Relaxed structures from a DFT study of one HF molecule in organosilicate glass (SiCOH) with one methyl group to each Si (modelled as Si22C22O33H66)

They can include metastable forms, forms that only their symmetry keeps from distorting, and reference structures, such as a clean host or a free molecule. Many lattices were held, and may come from another functional. Learned potentials proposed many of the starting structures, and made any amorphous part.

A cell of the film with one added HF (22 C, 1 F, 67 H, 33 O and 22 Si atoms), relaxed in r2SCAN+rVV10:
145
Lattice="11.0894 -0.0019 -0.0105 -0.0254 12.0279 0.3979 -0.02 0.3939 12.4046" pbc="T T T"
Si 4.72 3.526 0.12
H 0.963 1.776 0.221
C 5.818 2.05 0.156
O 1.336 7.102 0.305
C 0.782 2.847 0.354
H 10.828 2.968 0.641
O 5.562 4.842 0.599
O 6.155 7.366 0.989
Si 6.331 8.997 1.098
H 6.186 1.862 1.169
O 3.475 3.328 1.151
O 3.684 6.572 1.276
H 3.944 9.505 1.414
Si 5.233 6.144 1.527
Si 1.931 3.498 1.632
Si 2.104 6.58 1.647
H 8.959 2.44 1.919
H 9.377 4.162 1.872
H 10.064 7.214 1.913
O 7.702 9.283 1.95
O 1.621 5.063 1.98
C 4.861 9.717 1.976
H 4.953 10.805 2.073
H 10.677 12.051 2.084
H 7.712 3.663 2.204
H 8.548 6.361 2.225
H 0.876 10.854 2.224
C 8.764 3.413 2.383
H 7.467 0.11 2.477
H 1.047 0.378 2.681
C 9.296 7.025 2.667
H 2.03 8.721 2.848
C 0.324 11.619 2.781
O 1.758 2.672 3.021
H 4.745 9.3 2.983
C 1.796 7.68 3.089
Si 8.511 8.604 3.185
C 5.498 5.763 3.31
H 0.765 7.644 3.449
H 6.089 0.636 3.471
H 9.759 6.499 3.504
H 4.899 4.89 3.6
H 6.54 5.547 3.562
O 9.647 9.634 3.682
H 5.186 6.605 3.937
H 2.45 7.388 3.92
C 6.969 12.05 3.86
H 6.665 11.005 3.98
Si 9.132 3.371 4.186
Si 10.554 10.866 4.212
O 7.437 8.354 4.391
Si 1.206 2.866 4.544
O 10.708 3.197 4.476
Si 8.143 0.518 4.809
O 8.267 2.16 4.887
O 8.596 4.72 4.904
H 2.094 5.143 4.856
H 3.875 11.88 5.012
O 9.604 11.956 4.962
H 4.496 1.433 5.17
O 1.397 1.447 5.305
O 0.529 10.283 5.297
C 2.151 4.196 5.404
C 4.057 0.484 5.496
H 3.209 3.917 5.484
H 10.39 7.398 5.578
H 0.138 5.847 5.742
H 6.983 2.811 5.801
Si 7.341 8.174 6.005
F 6.179 3.085 6.235
C 10.454 6.48 6.173
H 4.911 7.992 6.219
Si 8.849 5.574 6.269
H 1.753 7.897 6.32
H 5.432 9.693 6.256
Si 2.46 0.789 6.353
H 1.784 4.355 6.423
O 7.61 6.622 6.418
H 4.769 12.028 6.542
C 5.676 8.68 6.594
O 8.521 9.096 6.645
O 7.512 12.088 6.635
Si 0.921 10.147 6.87
C 1.928 8.623 7.119
H 2.993 8.867 7.13
H 10.788 6.756 7.178
O 1.785 11.443 7.329
O 8.85 4.537 7.517
O 2.687 1.802 7.608
H 5.629 8.665 7.689
O 10.661 10.124 7.769
H 3.195 6.054 7.879
H 4.549 4.919 7.993
Si 9.183 9.548 8.049
O 8.979 1.202 8.123
H 1.674 8.144 8.069
H 5.814 1.516 8.238
Si 7.76 12.166 8.243
C 3.937 5.627 8.564
C 6.225 0.609 8.696
O 8.26 10.689 8.735
O 0.361 1.775 8.819
H 4.588 6.439 8.901
Si 1.94 2.064 9.032
O 9.23 8.284 9.043
H 5.447 11.845 9.02
Si 8.883 4.617 9.146
Si 9.924 1.723 9.341
O 2.115 3.63 9.43
H 6.831 5.916 9.432
H 6.501 4.184 9.495
O 9.932 5.795 9.558
O 9.444 3.22 9.746
H 3.312 8.645 9.68
H 6.397 0.804 9.76
C 7.206 4.959 9.81
Si 3.089 4.808 9.976
Si 9.951 7.314 10.127
C 2.677 0.938 10.294
O 0.419 7.778 10.258
H 3.757 1.108 10.363
H 2.494 11.927 10.379
C 9.78 0.611 10.807
O 2.182 5.87 10.816
C 3.099 8.586 10.752
H 7.198 5.003 10.904
O 4.15 4.138 11.013
H 10.074 11.621 10.955
Si 1.737 7.404 11.13
H 2.844 9.593 11.099
H 8.748 0.555 11.171
H 5.606 10.061 11.23
H 2.247 1.065 11.291
H 4.012 8.271 11.268
H 7.345 9.726 11.258
H 10.402 0.972 11.632
H 8.008 7.23 11.633
C 9.084 7.397 11.737
H 0.892 3.738 11.792
C 6.516 10.152 11.831
H 6.665 2.589 11.906
H 6.719 11.222 11.955
H 5.26 1.55 12.226
H 9.23 8.361 12.233
H 9.478 6.619 12.398

A cell of the film with one added HF (22 C, 1 F, 67 H, 33 O and 22 Si atoms), relaxed in r2SCAN+rVV10:
145
Lattice="11.0894 -0.0019 -0.0105 -0.0254 12.0279 0.3979 -0.02 0.3939 12.4046" pbc="T T T"
Si 4.725 3.523 0.142
C 5.824 2.047 0.177
H 0.981 1.748 0.257
O 1.293 7.068 0.329
C 0.799 2.82 0.381
O 5.556 4.845 0.621
H 10.842 2.941 0.664
O 6.141 7.368 0.996
Si 6.345 8.995 1.117
H 6.188 1.862 1.192
O 3.485 3.31 1.177
O 3.665 6.574 1.265
Si 5.213 6.152 1.537
H 3.964 9.496 1.458
Si 1.943 3.479 1.659
Si 2.089 6.565 1.662
H 9.358 4.199 1.838
H 8.897 2.487 1.868
H 10.05 7.133 1.889
O 1.631 5.043 2.006
O 7.732 9.253 1.95
C 4.885 9.718 2.011
H 4.971 10.806 2.103
H 10.561 12.031 2.118
H 7.682 3.737 2.159
H 8.52 6.305 2.202
H 0.833 10.913 2.222
C 8.726 3.462 2.341
C 9.281 6.952 2.645
H 0.919 0.427 2.704
H 1.991 8.712 2.847
C 0.241 11.633 2.799
H 7.43 12.038 2.889
H 4.781 9.303 3.021
O 1.776 2.658 3.053
C 1.782 7.668 3.101
Si 8.531 8.541 3.176
C 5.457 5.781 3.324
H 6.075 0.567 3.46
H 9.738 6.414 3.478
H 0.755 7.616 3.471
H 4.845 4.916 3.61
H 6.494 5.554 3.587
O 9.704 9.526 3.681
H 5.146 6.629 3.943
H 2.452 7.398 3.926
C 6.951 11.977 3.874
H 6.643 10.936 4.018
Si 9.088 3.37 4.147
Si 10.536 10.803 4.227
O 10.688 3.294 4.409
O 7.449 8.308 4.378
Si 1.162 2.915 4.544
Si 8.126 0.485 4.81
O 8.344 2.086 4.782
H 4.291 1.384 4.862
O 8.52 4.688 4.905
H 2.04 5.186 4.851
H 3.729 11.754 4.944
O 9.55 11.803 5.036
C 3.943 0.46 5.338
O 1.293 1.504 5.35
O 0.57 10.266 5.284
H 3.184 3.979 5.45
C 2.121 4.24 5.398
H 10.334 7.352 5.572
H 0.074 5.798 5.734
Si 7.319 8.148 5.991
H 4.879 8.028 6.136
C 10.398 6.435 6.169
H 5.447 9.714 6.211
Si 2.402 0.78 6.288
Si 8.786 5.535 6.266
H 1.776 4.403 6.425
O 7.558 6.598 6.427
H 1.748 7.885 6.37
H 4.735 12.122 6.365
C 5.652 8.69 6.541
O 8.498 9.066 6.64
O 7.464 12.12 6.651
Si 0.915 10.137 6.868
F 4.915 3.13 7.066
C 1.934 8.63 7.149
H 3.001 8.868 7.144
H 10.738 6.712 7.172
H 4.109 2.639 7.258
O 1.746 11.465 7.334
O 2.784 1.798 7.539
O 8.779 4.507 7.523
H 5.575 8.661 7.633
O 10.647 10.094 7.747
H 3.317 6.285 8.008
Si 9.166 9.527 8.036
O 9.1 1.154 8.057
H 4.707 5.196 8.108
H 1.684 8.177 8.112
Si 7.811 12.182 8.236
H 6.021 1.667 8.42
O 0.456 1.855 8.723
C 4.041 5.832 8.696
O 8.262 10.683 8.717
C 6.357 0.691 8.786
Si 2.023 2.132 8.974
O 9.212 8.27 9.039
Si 8.876 4.572 9.148
H 4.63 6.64 9.141
H 5.509 12.005 9.065
Si 10.025 1.71 9.269
O 2.256 3.704 9.284
O 9.912 5.77 9.537
H 6.516 4.084 9.584
H 6.815 5.822 9.555
O 9.492 3.178 9.708
H 3.246 8.7 9.73
H 6.574 0.773 9.856
C 7.223 4.862 9.89
Si 3.147 4.876 9.985
Si 9.916 7.285 10.12
C 2.755 1.033 10.257
H 3.836 1.198 10.316
O 0.381 7.752 10.277
H 2.56 12.015 10.378
C 9.972 0.56 10.711
O 2.155 5.855 10.832
C 3.036 8.603 10.799
H 10.308 11.594 10.82
O 4.142 4.14 11.04
H 7.265 4.88 10.984
H 8.951 0.442 11.091
Si 1.696 7.387 11.154
H 2.752 9.591 11.178
H 2.332 1.201 11.251
H 3.958 8.302 11.307
H 7.329 9.726 11.263
H 5.599 10.104 11.267
H 10.591 0.925 11.536
H 7.952 7.202 11.599
C 9.028 7.353 11.718
H 0.914 3.709 11.819
H 6.672 2.579 11.928
C 6.52 10.164 11.856
H 6.751 11.227 11.992
H 9.179 8.309 12.23
H 5.263 1.547 12.251
H 9.402 6.563 12.375

A cell of the film with one added HF (22 C, 1 F, 67 H, 33 O and 22 Si atoms), relaxed in r2SCAN+rVV10:
145
Lattice="11.0894 -0.0019 -0.0105 -0.0254 12.0279 0.3979 -0.02 0.3939 12.4046" pbc="T T T"
H 0.966 1.866 0.166
C 5.805 2.083 0.151
O 1.332 7.099 0.329
C 0.728 2.912 0.383
O 5.555 4.904 0.508
H 10.799 2.942 0.765
O 3.454 3.426 1.034
O 6.162 7.398 0.986
Si 6.353 9.026 1.144
H 6.112 1.904 1.186
O 3.687 6.603 1.312
Si 5.244 6.165 1.496
H 3.979 9.499 1.512
Si 1.945 3.565 1.589
Si 2.108 6.617 1.681
H 9.265 4.162 1.809
H 8.859 2.436 1.864
H 10.069 7.129 1.87
O 1.63 5.095 2.042
O 7.757 9.263 1.962
H 10.448 11.788 2.005
C 4.901 9.711 2.067
H 7.631 3.646 2.245
H 8.539 6.291 2.162
H 4.961 10.796 2.198
H 0.936 11.029 2.272
C 8.694 3.404 2.353
F 3.495 0.651 2.456
H 0.617 0.569 2.609
C 9.296 6.935 2.618
H 2.921 1.371 2.715
H 1.974 8.774 2.846
C 0.156 11.629 2.751
H 7.45 12.084 2.902
O 1.917 2.663 2.973
C 1.778 7.729 3.105
H 4.802 9.26 3.062
Si 8.546 8.517 3.173
C 5.538 5.703 3.257
H 9.751 6.389 3.447
H 6.084 0.588 3.47
H 4.968 4.797 3.498
H 6.588 5.512 3.495
H 0.749 7.664 3.467
O 9.728 9.473 3.712
H 5.198 6.501 3.926
H 2.444 7.476 3.938
C 6.968 12.009 3.884
H 6.664 10.964 4.01
Si 9.166 3.321 4.133
Si 10.542 10.781 4.215
O 10.782 3.195 4.286
O 7.457 8.259 4.364
Si 1.262 2.879 4.481
Si 8.151 0.474 4.828
O 8.421 2.073 4.834
H 2.101 5.173 4.809
O 8.676 4.662 4.901
O 9.557 11.764 5.045
H 3.967 11.828 5.134
O 1.47 1.465 5.241
O 0.611 10.278 5.249
H 4.598 1.361 5.289
H 3.232 3.961 5.433
C 2.171 4.225 5.351
C 4.101 0.44 5.617
H 10.396 7.38 5.557
H 0.182 5.856 5.744
Si 7.335 8.092 5.976
C 10.482 6.473 6.165
H 4.898 7.869 6.162
H 5.398 9.575 6.172
Si 8.899 5.526 6.258
Si 2.462 0.803 6.361
H 1.796 4.367 6.37
O 7.632 6.547 6.402
H 1.782 7.904 6.374
C 5.651 8.572 6.532
O 8.474 9.049 6.632
H 4.745 11.978 6.727
O 7.486 12.116 6.667
Si 0.929 10.159 6.84
C 1.961 8.663 7.14
H 3.025 8.916 7.127
H 10.804 6.771 7.168
O 1.73 11.486 7.33
O 8.906 4.507 7.522
O 2.643 1.848 7.599
H 5.591 8.579 7.626
O 10.639 10.099 7.687
H 4.452 4.975 7.921
H 3.107 6.124 7.869
Si 9.175 9.518 8.009
H 1.721 8.224 8.113
O 8.989 1.172 8.173
H 5.827 1.495 8.32
Si 7.769 12.147 8.264
C 3.867 5.68 8.521
O 8.267 10.656 8.721
C 6.25 0.582 8.756
H 4.539 6.478 8.85
O 0.356 1.765 8.879
Si 1.93 2.09 9.046
O 9.267 8.255 9.001
H 5.465 11.824 9.087
Si 8.909 4.612 9.15
Si 9.917 1.711 9.393
O 2.083 3.662 9.43
H 6.863 5.941 9.354
H 6.511 4.214 9.481
O 9.966 5.778 9.573
H 3.317 8.678 9.723
H 6.44 0.769 9.817
O 9.43 3.212 9.78
C 7.222 4.994 9.772
Si 3.075 4.834 9.952
Si 9.967 7.309 10.116
C 2.726 0.986 10.291
H 3.806 1.165 10.318
O 0.433 7.775 10.274
H 2.542 11.97 10.395
C 3.1 8.607 10.793
C 9.77 0.615 10.87
O 4.195 4.15 10.916
H 7.196 5.077 10.864
O 2.207 5.88 10.851
H 10.049 11.619 11.024
H 2.833 9.608 11.15
H 8.741 0.577 11.244
Si 1.746 7.413 11.157
H 2.336 1.119 11.304
H 4.014 8.299 11.311
H 7.333 9.824 11.298
H 5.59 10.146 11.307
H 7.983 7.292 11.566
H 10.405 0.974 11.686
C 9.061 7.42 11.702
H 0.727 3.866 11.847
H 6.686 2.593 11.943
C 6.51 10.227 11.896
H 6.704 11.295 12.051
H 5.24 1.589 12.219
H 9.225 8.379 12.204
Si 4.714 3.965 12.444
H 9.406 6.629 12.373

A cell of the film with one added HF (22 C, 1 F, 67 H, 33 O and 22 Si atoms), relaxed in r2SCAN+rVV10:
145
Lattice="11.0894 -0.0019 -0.0105 -0.0254 12.0279 0.3979 -0.02 0.3939 12.4046" pbc="T T T"
C 5.856 2.038 0.201
Si 4.755 3.511 0.15
H 1.028 1.702 0.319
O 1.36 7.146 0.289
C 0.828 2.773 0.417
H 0.543 8.522 0.48
O 5.59 4.843 0.596
F 0.099 9.368 0.568
H 10.875 2.883 0.715
O 6.172 7.372 0.956
Si 6.364 9.003 1.085
H 6.223 1.86 1.217
O 3.518 3.333 1.193
O 3.701 6.575 1.233
H 3.976 9.52 1.398
Si 5.255 6.156 1.504
Si 2.135 6.58 1.639
Si 1.97 3.489 1.663
H 10.548 0.115 1.772
H 9.397 4.207 1.843
H 8.929 2.497 1.868
O 1.632 5.069 1.931
H 10.058 7.159 1.884
O 7.734 9.267 1.938
C 4.892 9.716 1.967
H 4.99 10.8 2.083
H 7.718 3.75 2.157
H 8.533 6.326 2.2
H 0.785 11.024 2.188
C 8.761 3.471 2.342
C 9.292 6.976 2.642
H 0.899 0.498 2.751
H 2.005 8.735 2.804
C 0.218 11.718 2.816
H 7.46 12.044 2.889
H 4.769 9.285 2.968
O 1.824 2.73 3.089
C 1.804 7.691 3.063
Si 8.544 8.572 3.162
C 5.486 5.794 3.295
H 0.773 7.632 3.421
H 6.099 0.577 3.451
H 9.752 6.441 3.475
H 4.858 4.94 3.579
H 6.518 5.554 3.565
O 9.706 9.56 3.673
H 5.185 6.652 3.906
H 2.465 7.43 3.898
C 6.975 11.985 3.87
H 6.662 10.945 4.012
Si 9.112 3.375 4.151
Si 10.544 10.833 4.222
O 10.71 3.304 4.427
O 7.461 8.33 4.366
Si 1.187 2.933 4.578
Si 8.139 0.491 4.817
O 8.358 2.095 4.782
O 8.529 4.692 4.904
H 2.089 5.202 4.931
H 4.374 1.505 5.009
H 3.806 11.91 4.966
O 9.56 11.803 5.076
O 0.588 10.271 5.254
C 4.001 0.557 5.415
O 1.329 1.515 5.357
C 2.123 4.251 5.472
H 3.176 3.96 5.569
H 10.336 7.376 5.574
H 0.073 5.817 5.692
Si 7.334 8.17 5.978
H 4.894 8.048 6.132
C 10.407 6.448 6.152
H 5.457 9.733 6.214
Si 2.432 0.821 6.34
Si 8.795 5.552 6.258
H 1.73 7.879 6.341
O 7.564 6.614 6.408
H 4.769 12.163 6.436
H 1.737 4.407 6.484
C 5.668 8.707 6.536
O 8.515 9.077 6.634
O 7.452 12.145 6.65
Si 0.937 10.151 6.837
C 1.926 8.62 7.121
H 2.996 8.845 7.118
H 10.765 6.706 7.154
O 1.8 11.45 7.298
O 8.775 4.534 7.524
O 2.708 1.795 7.619
H 5.597 8.674 7.63
O 10.663 10.137 7.715
H 3.202 6.059 7.941
H 4.552 4.92 8.036
Si 9.192 9.559 8.019
O 8.986 1.203 8.134
H 1.669 8.17 8.083
Si 7.759 12.181 8.245
H 5.835 1.547 8.332
C 3.942 5.618 8.619
C 6.241 0.614 8.739
O 8.263 10.694 8.704
O 0.375 1.753 8.818
Si 1.952 2.033 9.045
H 4.599 6.42 8.97
O 9.27 8.307 9.028
H 5.445 11.87 9.03
Si 8.886 4.615 9.148
Si 9.938 1.716 9.349
O 2.132 3.596 9.462
O 9.941 5.803 9.513
H 6.832 5.896 9.531
H 6.524 4.16 9.619
H 3.347 8.6 9.639
O 9.481 3.228 9.732
H 6.419 0.759 9.81
C 7.237 4.944 9.89
Si 3.102 4.767 10.018
Si 9.964 7.315 10.102
O 0.446 7.745 10.246
C 2.675 0.889 10.298
H 2.523 11.886 10.348
H 3.748 1.078 10.413
C 3.136 8.547 10.711
C 9.783 0.631 10.83
O 2.194 5.826 10.873
O 4.169 4.096 11.044
H 7.284 4.99 10.983
H 10.066 11.631 11.013
Si 1.771 7.376 11.097
H 2.873 9.555 11.05
H 8.75 0.598 11.193
H 4.05 8.242 11.231
H 7.378 9.753 11.249
H 5.638 10.096 11.224
H 2.202 0.975 11.28
H 8.013 7.245 11.583
H 10.406 0.998 11.652
C 9.09 7.391 11.706
H 0.918 3.637 11.839
C 6.549 10.173 11.827
H 6.704 2.57 11.952
H 6.759 11.24 11.968
H 9.246 8.348 12.213
H 5.298 1.535 12.281
H 9.453 6.594 12.362

A cell of the film with one added HF (22 C, 1 F, 67 H, 33 O and 22 Si atoms), relaxed in r2SCAN+rVV10:
145
Lattice="11.0894 -0.0019 -0.0105 -0.0254 12.0279 0.3979 -0.02 0.3939 12.4046" pbc="T T T"
C 5.922 2.129 0.121
H 1.059 1.75 0.199
O 1.257 7.065 0.348
C 0.849 2.799 0.431
O 5.59 4.913 0.568
H 10.924 2.846 0.823
O 6.134 7.426 1.039
H 6.27 1.934 1.14
O 3.563 3.326 1.15
Si 6.311 9.055 1.136
O 3.662 6.608 1.23
Si 5.208 6.187 1.514
H 3.947 9.55 1.568
Si 2.03 3.466 1.669
H 9.351 4.142 1.723
Si 2.092 6.561 1.657
H 10.049 7.187 1.715
H 8.869 2.435 1.786
O 7.737 9.325 1.9
O 1.688 5.026 2.009
H 10.654 11.982 1.988
H 7.684 3.706 2.113
H 8.538 6.333 2.059
C 4.886 9.764 2.093
H 0.856 10.783 2.062
H 4.972 10.851 2.199
C 8.731 3.415 2.256
C 9.303 6.985 2.489
H 1.05 0.287 2.552
C 0.319 11.533 2.653
H 2.02 8.692 2.871
H 7.329 12.009 3.003
O 1.921 2.65 3.074
C 1.789 7.65 3.107
Si 8.538 8.545 3.083
H 4.815 9.333 3.099
C 5.42 5.74 3.289
H 9.788 6.441 3.303
H 4.815 4.853 3.517
H 0.755 7.613 3.461
H 6.457 5.521 3.56
H 6.073 0.486 3.726
O 9.688 9.513 3.669
H 5.078 6.554 3.937
H 2.439 7.358 3.941
Si 9.149 3.354 4.049
C 6.966 11.927 4.035
Si 10.607 10.772 4.111
H 6.714 10.876 4.203
O 10.753 3.285 4.279
O 7.439 8.222 4.253
Si 1.216 2.896 4.527
Si 8.27 0.482 4.825
O 8.421 2.091 4.751
O 8.579 4.69 4.775
H 2.1 5.167 4.901
O 9.685 11.851 4.898
H 3.785 11.92 5.138
O 0.647 10.225 5.159
O 1.296 1.496 5.348
H 4.408 1.441 5.352
C 2.11 4.221 5.451
H 10.264 7.445 5.493
C 3.934 0.497 5.647
H 3.157 3.934 5.602
H 0.067 5.922 5.551
Si 7.193 8.049 5.846
H 4.745 7.738 5.909
H 5.185 9.459 5.91
C 10.381 6.504 6.044
Si 8.813 5.532 6.143
O 7.528 6.527 6.317
C 5.461 8.47 6.293
Si 2.291 0.793 6.43
H 1.673 4.382 6.443
H 1.733 7.832 6.376
O 8.222 9.069 6.588
H 4.603 12.002 6.711
O 7.791 12.14 6.737
Si 0.861 10.093 6.767
H 10.741 6.742 7.049
C 1.876 8.604 7.138
H 2.939 8.856 7.169
O 1.602 11.425 7.324
O 8.853 4.49 7.388
H 5.354 8.491 7.384
O 10.502 10.012 7.486
O 2.456 1.764 7.721
H 3.098 6.081 7.903
Si 9.076 9.418 7.9
H 4.477 4.976 7.998
H 1.592 8.182 8.106
H 6.084 1.601 8.274
Si 7.947 12.121 8.34
O 9.26 0.932 8.425
C 3.858 5.67 8.576
C 6.412 0.661 8.733
O 8.267 10.552 8.775
H 4.498 6.494 8.906
O 9.207 8.139 8.85
Si 8.903 4.581 9.017
H 5.583 11.957 9.003
Si 2.002 2.03 9.261
H 6.801 5.819 9.251
H 6.528 4.082 9.389
O 9.95 5.745 9.442
O 0.473 1.566 9.484
O 2.097 3.633 9.515
O 9.498 3.222 9.634
Si 9.967 1.682 9.685
C 7.21 4.892 9.667
H 3.199 8.689 9.73
H 6.536 0.833 9.806
Si 3.06 4.841 10.013
Si 9.877 7.253 10.04
H 4.147 1.358 10.241
H 9.096 10.415 10.194
O 0.321 7.732 10.287
C 3.103 1.069 10.386
H 2.989 12.028 10.56
H 7.197 4.979 10.758
C 2.937 8.667 10.792
O 2.16 5.898 10.858
F 9.704 10.199 10.902
O 4.177 4.197 11.008
H 2.578 9.664 11.069
Si 1.642 7.412 11.167
H 7.1 9.675 11.213
H 8.399 0.742 11.342
C 9.46 1.014 11.327
H 7.791 7.214 11.338
H 2.849 1.218 11.44
H 3.842 8.453 11.369
H 5.415 10.216 11.359
C 8.858 7.292 11.562
H 6.782 2.702 11.899
H 0.846 3.766 11.902
C 6.39 10.202 11.856
H 6.732 11.238 11.951
H 10.002 12.157 12.012
H 9.605 1.798 12.076
H 9.02 8.213 12.124
H 5.397 1.62 12.167
H 9.118 6.444 12.204
Si 4.762 3.968 12.504

A cell of the film with one added HF (22 C, 1 F, 67 H, 33 O and 22 Si atoms), relaxed in r2SCAN+rVV10:
145
Lattice="11.0894 -0.0019 -0.0105 -0.0254 12.0279 0.3979 -0.02 0.3939 12.4046" pbc="T T T"
C 5.911 2.138 0.126
H 1.053 1.8 0.257
C 0.86 2.863 0.432
O 1.314 7.085 0.392
O 5.599 4.946 0.531
H 10.921 2.952 0.78
O 6.179 7.464 1.012
H 6.286 1.956 1.138
O 3.577 3.365 1.157
Si 6.372 9.081 1.244
O 3.712 6.643 1.282
Si 5.267 6.215 1.502
Si 2.045 3.508 1.681
Si 2.144 6.594 1.708
H 10.129 7.119 1.722
H 9.331 4.137 1.825
H 4.012 9.446 1.753
H 8.92 2.415 1.893
O 7.826 9.287 1.976
O 1.729 5.062 2.06
H 8.605 6.292 2.09
H 10.598 11.947 2.054
H 7.686 3.636 2.229
H 0.911 10.88 2.16
C 4.947 9.688 2.272
C 8.744 3.389 2.365
H 4.981 10.773 2.411
H 7.472 0.089 2.528
C 9.391 6.928 2.506
H 0.948 0.403 2.63
C 0.296 11.583 2.734
H 1.976 8.734 2.906
O 1.921 2.665 3.068
Si 8.648 8.487 3.13
C 1.831 7.68 3.158
C 5.529 5.74 3.264
H 9.878 6.37 3.311
H 4.912 9.218 3.262
H 4.926 4.851 3.488
H 6.571 5.511 3.508
H 6.128 0.596 3.575
H 0.819 7.573 3.557
O 9.815 9.444 3.703
H 5.208 6.54 3.939
C 7.011 12.015 3.927
H 2.537 7.444 3.964
H 6.72 10.967 4.045
Si 9.184 3.341 4.155
Si 10.63 10.76 4.185
O 7.567 8.147 4.302
O 10.793 3.302 4.352
Si 1.264 2.915 4.543
Si 8.24 0.465 4.834
O 8.488 2.063 4.861
O 8.606 4.663 4.9
H 2.155 5.185 4.885
O 9.636 11.761 4.981
H 3.826 11.881 5.054
H 4.465 1.428 5.177
O 0.688 10.276 5.241
O 1.369 1.507 5.349
C 2.191 4.239 5.435
C 4.017 0.493 5.531
H 3.244 3.956 5.543
H 10.35 7.378 5.565
H 0.116 5.833 5.654
H 4.863 7.896 5.791
Si 7.309 8.056 5.901
H 5.395 9.582 5.945
C 10.448 6.447 6.136
Si 8.856 5.519 6.259
C 5.585 8.557 6.283
Si 2.421 0.823 6.389
H 1.796 4.401 6.443
O 7.592 6.54 6.425
H 1.725 7.884 6.45
O 8.405 9.055 6.58
H 4.724 12.031 6.578
O 7.612 12.072 6.683
Si 0.929 10.168 6.846
H 10.818 6.701 7.133
C 1.903 8.649 7.211
H 2.974 8.871 7.224
H 5.405 8.511 7.36
O 1.735 11.481 7.361
O 8.882 4.499 7.524
O 2.675 1.828 7.644
O 10.58 10.161 7.605
H 3.193 6.202 7.943
Si 9.173 9.465 7.931
H 4.571 5.097 8.029
O 9.11 1.02 8.242
H 1.626 8.231 8.183
H 5.938 1.505 8.341
Si 7.833 12.093 8.284
C 3.94 5.77 8.619
O 8.21 10.535 8.738
C 6.312 0.559 8.75
O 9.35 8.175 8.86
O 0.415 1.78 8.989
H 4.571 6.584 8.991
H 5.498 11.836 9.03
Si 1.993 2.123 9.096
Si 8.881 4.582 9.154
H 6.952 9.55 9.264
O 2.145 3.708 9.417
H 6.847 5.92 9.352
F 6.277 8.891 9.421
Si 9.967 1.679 9.46
H 6.481 4.197 9.502
O 9.945 5.731 9.614
H 6.482 0.695 9.823
O 9.384 3.163 9.755
C 7.2 4.975 9.778
H 3.225 8.762 9.775
Si 3.105 4.884 9.999
Si 9.92 7.283 10.094
C 2.834 1.059 10.347
H 3.91 1.259 10.346
O 0.365 7.757 10.359
H 2.664 12.034 10.477
C 3.01 8.673 10.843
H 7.183 5.077 10.868
O 2.196 5.909 10.878
C 9.807 0.643 10.976
O 4.175 4.175 11.001
Si 1.705 7.425 11.212
H 2.697 9.658 11.207
H 10.169 11.661 11.2
H 8.761 0.548 11.288
H 7.788 7.559 11.253
H 3.943 8.406 11.349
H 2.462 1.21 11.364
H 5.571 10.294 11.434
H 7.342 10.23 11.511
C 8.839 7.516 11.555
H 10.363 1.082 11.809
H 6.753 2.673 11.869
H 0.912 3.788 11.882
H 9.072 8.441 12.094
C 6.437 10.45 12.083
H 5.35 1.635 12.21
H 8.949 6.687 12.258
H 6.469 11.511 12.363
Si 4.769 3.99 12.499
